Relaxed structures: Cmcm Ta3N5(001) on P21/m ZrSe3(001)

4 cells of Ta3N5(001) on 4 of ZrSe3(001), with [1-10] along [100]; the film is strained by +3.8% and −1.0% in the plane and −0.9% along its normal. The learned potential PET-MAD placed the film on the substrate, for up to three pairs of terminations. DFT then relaxed up to 6 Å on each side of the interface, with the rest of the substrate held and the rest of the film rigid, and the same atoms of each slab alone.

The interface (100 N, 72 Se, 60 Ta and 24 Zr atoms), relaxed in r2SCAN+rVV10:
256
Lattice="0 5.4177 0 -15.044 0 0 0 0 64.8" pbc="T T F"
Se -14.111 2.155 6.538
Se -10.35 2.155 6.538
Se -6.589 2.155 6.538
Se -2.828 2.155 6.538
Se -14.102 5.232 6.513
Se -10.341 5.232 6.513
Se -6.58 5.232 6.513
Se -2.819 5.232 6.513
Zr -12.226 0.978 8.158
Zr -8.465 0.978 8.158
Zr -4.704 0.978 8.158
Zr -0.943 0.978 8.158
Se -12.223 3.69 9.145
Se -8.462 3.69 9.145
Se -4.701 3.69 9.145
Se -0.94 3.69 9.145
Se -14.105 0.977 10.14
Se -10.344 0.977 10.14
Se -6.583 0.977 10.14
Se -2.822 0.977 10.14
Zr -14.104 3.688 11.127
Zr -10.343 3.688 11.127
Zr -6.582 3.688 11.127
Zr -2.821 3.688 11.127
Se -12.223 2.49 12.731
Se -8.462 2.49 12.731
Se -4.701 2.49 12.731
Se -0.94 2.49 12.731
Se -12.223 4.844 12.788
Se -8.462 4.844 12.788
Se -4.701 4.844 12.788
Se -0.94 4.844 12.788
Se -14.104 1.056 15.968
Se -10.343 1.056 15.968
Se -6.582 1.056 15.968
Se -2.821 1.056 15.968
Se -14.104 3.41 16.025
Se -10.343 3.41 16.025
Se -6.582 3.41 16.025
Se -2.821 3.41 16.025
Zr -12.223 2.211 17.63
Zr -8.462 2.211 17.63
Zr -4.701 2.211 17.63
Zr -0.94 2.211 17.63
Se -12.223 4.924 18.602
Se -8.462 4.924 18.602
Se -4.701 4.924 18.602
Se -0.94 4.924 18.602
Se -14.104 2.209 19.618
Se -10.343 2.209 19.618
Se -6.582 2.209 19.618
Se -2.821 2.209 19.618
Zr -14.104 4.922 20.591
Zr -10.343 4.922 20.591
Zr -6.582 4.922 20.591
Zr -2.821 4.922 20.591
Se -12.223 3.724 22.195
Se -8.462 3.724 22.195
Se -4.701 3.724 22.195
Se -0.94 3.724 22.195
Se -12.223 0.66 22.252
Se -8.462 0.66 22.252
Se -4.701 0.66 22.252
Se -0.94 0.66 22.252
Se -14.104 2.29 25.432
Se -10.343 2.29 25.432
Se -6.582 2.29 25.432
Se -2.821 2.29 25.432
Se -14.104 4.644 25.489
Se -10.343 4.644 25.489
Se -6.582 4.644 25.489
Se -2.821 4.644 25.489
Zr -12.223 3.445 27.093
Zr -8.462 3.445 27.093
Zr -4.701 3.445 27.093
Zr -0.94 3.445 27.093
Se -12.238 0.735 28.072
Se -4.69 0.746 28.073
Se -0.954 0.731 28.078
Se -8.447 0.757 28.076
Se -14.106 3.437 29.076
Se -2.813 3.44 29.069
Se -10.342 3.473 29.076
Se -6.585 3.459 29.07
Zr -10.343 0.787 30.022
Zr -14.147 0.724 30.062
Zr -2.838 0.727 30.106
Zr -6.529 0.752 30.08
Se -12.259 1.923 31.649
Se -8.448 2.005 31.65
Se -4.672 2.098 31.633
Se -0.947 4.839 31.647
Se -4.723 4.864 31.639
Se -0.948 1.956 31.662
Se -12.186 4.973 31.673
Se -8.476 5.066 31.673
N -2.827 0.317 34.323
N -6.605 1.633 34.318
N -10.362 2.991 34.296
N -14.123 4.329 34.303
Ta -0.779 0.084 34.387
Ta -4.531 1.468 34.351
Ta -8.295 2.777 34.41
Ta -12.045 4.152 34.381
N -11.417 0.375 34.831
N -0.1 1.727 34.848
N -3.914 3.111 34.814
N -7.63 4.43 34.818
Ta -7.009 0.473 35.987
Ta -10.795 1.845 36.003
Ta -14.534 3.211 36.003
Ta -3.28 4.569 35.986
N -4.919 0.43 36.072
N -8.683 1.779 36.087
N -12.434 3.138 36.085
N -1.154 4.498 36.073
N -11.343 0.458 37.438
N -0.069 1.812 37.43
N -3.811 3.167 37.435
N -7.589 4.524 37.442
N -2.846 0.257 37.86
N -6.605 1.612 37.861
N -10.369 2.965 37.864
N -14.132 4.315 37.86
Ta -0.777 0.092 38.029
Ta -4.529 1.454 38.024
Ta -8.283 2.801 38.032
Ta -12.045 4.155 38.032
Ta -10.998 1.295 39.245
Ta -14.759 2.649 39.245
Ta -3.476 4.003 39.245
Ta -7.237 5.358 39.245
N -8.926 1.142 39.372
N -12.687 2.496 39.372
N -1.404 3.85 39.372
N -5.165 5.205 39.372
N -0.417 0.932 39.84
N -4.178 2.287 39.84
N -7.939 3.641 39.84
N -11.7 4.996 39.84
N -6.864 0.941 41.17
Ta -4.772 0.857 41.169
Ta -8.533 2.212 41.169
N -10.625 2.295 41.17
N -14.386 3.65 41.17
Ta -12.294 3.566 41.169
Ta -1.011 4.921 41.169
N -3.103 5.004 41.17
N -0.414 0.933 42.499
N -4.175 2.287 42.499
N -7.936 3.641 42.499
N -11.697 4.996 42.499
N -8.925 1.143 42.969
N -12.686 2.498 42.969
N -1.403 3.852 42.969
N -5.164 5.207 42.969
Ta -10.997 1.294 43.091
Ta -14.758 2.648 43.091
Ta -3.475 4.003 43.091
Ta -7.236 5.357 43.091
Ta -0.769 0.111 44.338
Ta -4.53 1.465 44.338
Ta -8.291 2.82 44.338
Ta -12.052 4.174 44.338
N -2.839 0.268 44.466
N -6.6 1.622 44.466
N -10.361 2.977 44.466
N -14.122 4.331 44.466
N -11.347 0.473 44.931
N -0.064 1.827 44.931
N -3.825 3.182 44.931
N -7.585 4.536 44.931
Ta -6.986 0.545 46.259
N -4.902 0.463 46.261
N -8.663 1.818 46.261
Ta -10.747 1.899 46.259
N -12.424 3.172 46.261
Ta -14.508 3.253 46.259
N -1.141 4.527 46.261
Ta -3.225 4.608 46.259
N -11.352 0.473 47.592
N -0.069 1.828 47.592
N -3.83 3.182 47.592
N -7.591 4.537 47.592
N -2.839 0.266 48.057
N -6.6 1.62 48.057
N -10.361 2.975 48.057
N -14.122 4.329 48.057
Ta -0.766 0.11 48.183
Ta -4.527 1.464 48.183
Ta -8.288 2.819 48.183
Ta -12.049 4.173 48.183
Ta -10.998 1.295 49.427
Ta -14.759 2.649 49.427
Ta -3.476 4.003 49.427
Ta -7.237 5.358 49.427
N -8.926 1.142 49.555
N -12.687 2.496 49.555
N -1.404 3.85 49.555
N -5.165 5.205 49.555
N -0.417 0.932 50.022
N -4.178 2.287 50.022
N -7.939 3.641 50.022
N -11.7 4.996 50.022
N -6.864 0.941 51.352
Ta -4.772 0.857 51.351
Ta -8.533 2.212 51.351
N -10.625 2.295 51.352
N -14.386 3.65 51.352
Ta -12.294 3.566 51.351
Ta -1.011 4.921 51.351
N -3.103 5.004 51.352
N -0.414 0.933 52.681
N -4.175 2.287 52.681
N -7.936 3.641 52.681
N -11.697 4.996 52.681
N -8.925 1.143 53.151
N -12.686 2.498 53.151
N -1.403 3.852 53.151
N -5.164 5.207 53.151
Ta -10.997 1.294 53.273
Ta -14.758 2.648 53.273
Ta -3.475 4.003 53.273
Ta -7.236 5.357 53.273
Ta -0.766 0.107 54.499
Ta -4.527 1.461 54.499
Ta -8.288 2.816 54.499
Ta -12.049 4.17 54.499
N -2.853 0.242 54.682
N -6.614 1.596 54.682
N -10.375 2.95 54.682
N -14.136 4.305 54.682
N -11.338 0.45 55.082
N -0.055 1.805 55.082
N -3.816 3.159 55.082
N -7.577 4.514 55.082
N -4.932 0.398 56.456
N -8.693 1.753 56.456
N -12.454 3.107 56.456
N -1.171 4.461 56.456
Ta -7.044 0.454 56.567
Ta -10.805 1.808 56.567
Ta -14.566 3.163 56.567
Ta -3.283 4.517 56.567
N -11.458 0.322 57.655
N -0.175 1.676 57.655
N -3.936 3.031 57.655
N -7.697 4.385 57.655
Ta -0.802 0.04 58.114
Ta -4.563 1.395 58.114
Ta -8.324 2.749 58.114
Ta -12.085 4.104 58.114
N -2.858 0.236 58.331
N -6.619 1.59 58.331
N -10.38 2.945 58.331
N -14.141 4.299 58.331

The strained slab of Cmcm Ta3N5(001) alone (100 N and 60 Ta atoms), relaxed in r2SCAN+rVV10:
160
Lattice="0 5.4177 0 -15.044 0 0 0 0 38.4" pbc="T T F"
N -2.87 0.255 7.168
N -6.631 1.609 7.168
N -10.392 2.964 7.168
N -14.153 4.318 7.168
Ta -0.816 0.05 7.344
Ta -4.577 1.404 7.344
Ta -8.338 2.759 7.344
Ta -12.099 4.113 7.344
N -11.466 0.352 7.759
N -0.183 1.707 7.759
N -3.944 3.061 7.759
N -7.705 4.415 7.759
Ta -7.072 0.44 8.914
Ta -10.833 1.794 8.914
Ta -14.594 3.149 8.914
Ta -3.311 4.503 8.914
N -4.943 0.419 9.001
N -8.704 1.773 9.001
N -12.465 3.127 9.001
N -1.182 4.482 9.001
N -11.354 0.456 10.379
N -0.071 1.81 10.379
N -3.832 3.165 10.379
N -7.593 4.519 10.379
N -2.865 0.255 10.788
N -6.626 1.609 10.788
N -10.387 2.964 10.788
N -14.148 4.318 10.788
Ta -0.784 0.091 10.98
Ta -4.545 1.445 10.98
Ta -8.306 2.8 10.98
Ta -12.067 4.154 10.98
Ta -11.013 1.299 12.185
Ta -14.774 2.654 12.185
Ta -3.491 4.008 12.185
Ta -7.252 5.362 12.185
N -8.941 1.146 12.313
N -12.701 2.501 12.313
N -1.419 3.855 12.313
N -5.179 5.209 12.313
N -0.431 0.937 12.78
N -4.192 2.291 12.78
N -7.953 3.646 12.78
N -11.714 5 12.78
N -6.878 0.945 14.111
Ta -4.786 0.862 14.109
Ta -8.547 2.216 14.109
N -10.639 2.3 14.111
Ta -12.308 3.571 14.109
N -14.4 3.654 14.111
Ta -1.025 4.925 14.109
N -3.117 5.008 14.111
N -0.429 0.937 15.439
N -4.19 2.292 15.439
N -7.951 3.646 15.439
N -11.712 5 15.439
N -8.939 1.148 15.909
N -12.7 2.502 15.909
N -1.417 3.857 15.909
N -5.178 5.211 15.909
Ta -11.012 1.299 16.031
Ta -14.773 2.653 16.031
Ta -3.49 4.007 16.031
Ta -7.251 5.362 16.031
Ta -0.784 0.116 17.279
Ta -4.545 1.47 17.279
Ta -8.306 2.824 17.279
Ta -12.067 4.179 17.279
N -2.853 0.273 17.406
N -6.614 1.627 17.406
N -10.375 2.981 17.406
N -14.136 4.336 17.406
N -11.361 0.477 17.871
N -0.078 1.832 17.871
N -3.839 3.186 17.871
N -7.6 4.54 17.871
Ta -7 0.549 19.199
N -4.917 0.468 19.201
N -8.678 1.822 19.201
Ta -10.761 1.904 19.199
N -12.439 3.177 19.201
Ta -14.522 3.258 19.199
N -1.156 4.531 19.201
Ta -3.239 4.612 19.199
N -11.366 0.478 20.532
N -0.083 1.833 20.532
N -3.844 3.187 20.532
N -7.605 4.541 20.532
N -2.853 0.27 20.997
N -6.614 1.625 20.997
N -10.375 2.979 20.997
N -14.136 4.334 20.997
Ta -0.78 0.114 21.123
Ta -4.541 1.469 21.123
Ta -8.302 2.823 21.123
Ta -12.063 4.178 21.123
Ta -11.013 1.299 22.367
Ta -14.774 2.654 22.367
Ta -3.491 4.008 22.367
Ta -7.252 5.362 22.367
N -8.941 1.146 22.495
N -12.701 2.501 22.495
N -1.419 3.855 22.495
N -5.179 5.209 22.495
N -0.431 0.937 22.963
N -4.192 2.291 22.963
N -7.953 3.646 22.963
N -11.714 5 22.963
N -6.878 0.945 24.293
Ta -4.786 0.862 24.291
Ta -8.547 2.216 24.291
N -10.639 2.3 24.293
Ta -12.308 3.571 24.291
N -14.4 3.654 24.293
Ta -1.025 4.925 24.291
N -3.117 5.008 24.293
N -0.429 0.937 25.621
N -4.19 2.292 25.621
N -7.951 3.646 25.621
N -11.712 5 25.621
N -8.939 1.148 26.092
N -12.7 2.502 26.092
N -1.417 3.857 26.092
N -5.178 5.211 26.092
Ta -11.012 1.299 26.213
Ta -14.773 2.653 26.213
Ta -3.49 4.007 26.213
Ta -7.251 5.362 26.213
Ta -0.78 0.111 27.439
Ta -4.541 1.466 27.439
Ta -8.302 2.82 27.439
Ta -12.063 4.175 27.439
N -2.868 0.246 27.622
N -6.628 1.601 27.622
N -10.389 2.955 27.622
N -14.15 4.309 27.622
N -11.352 0.455 28.023
N -0.069 1.809 28.023
N -3.83 3.164 28.023
N -7.591 4.518 28.023
N -4.946 0.403 29.396
N -8.707 1.757 29.396
N -12.468 3.112 29.396
N -1.185 4.466 29.396
Ta -7.058 0.459 29.508
Ta -10.819 1.813 29.508
Ta -14.58 3.168 29.508
Ta -3.297 4.522 29.508
N -11.472 0.327 30.596
N -0.189 1.681 30.596
N -3.95 3.035 30.596
N -7.711 4.39 30.596
Ta -0.816 0.045 31.054
Ta -4.577 1.399 31.054
Ta -8.338 2.754 31.054
Ta -12.1 4.108 31.054
N -2.872 0.24 31.272
N -6.633 1.595 31.272
N -10.394 2.949 31.272
N -14.155 4.304 31.272
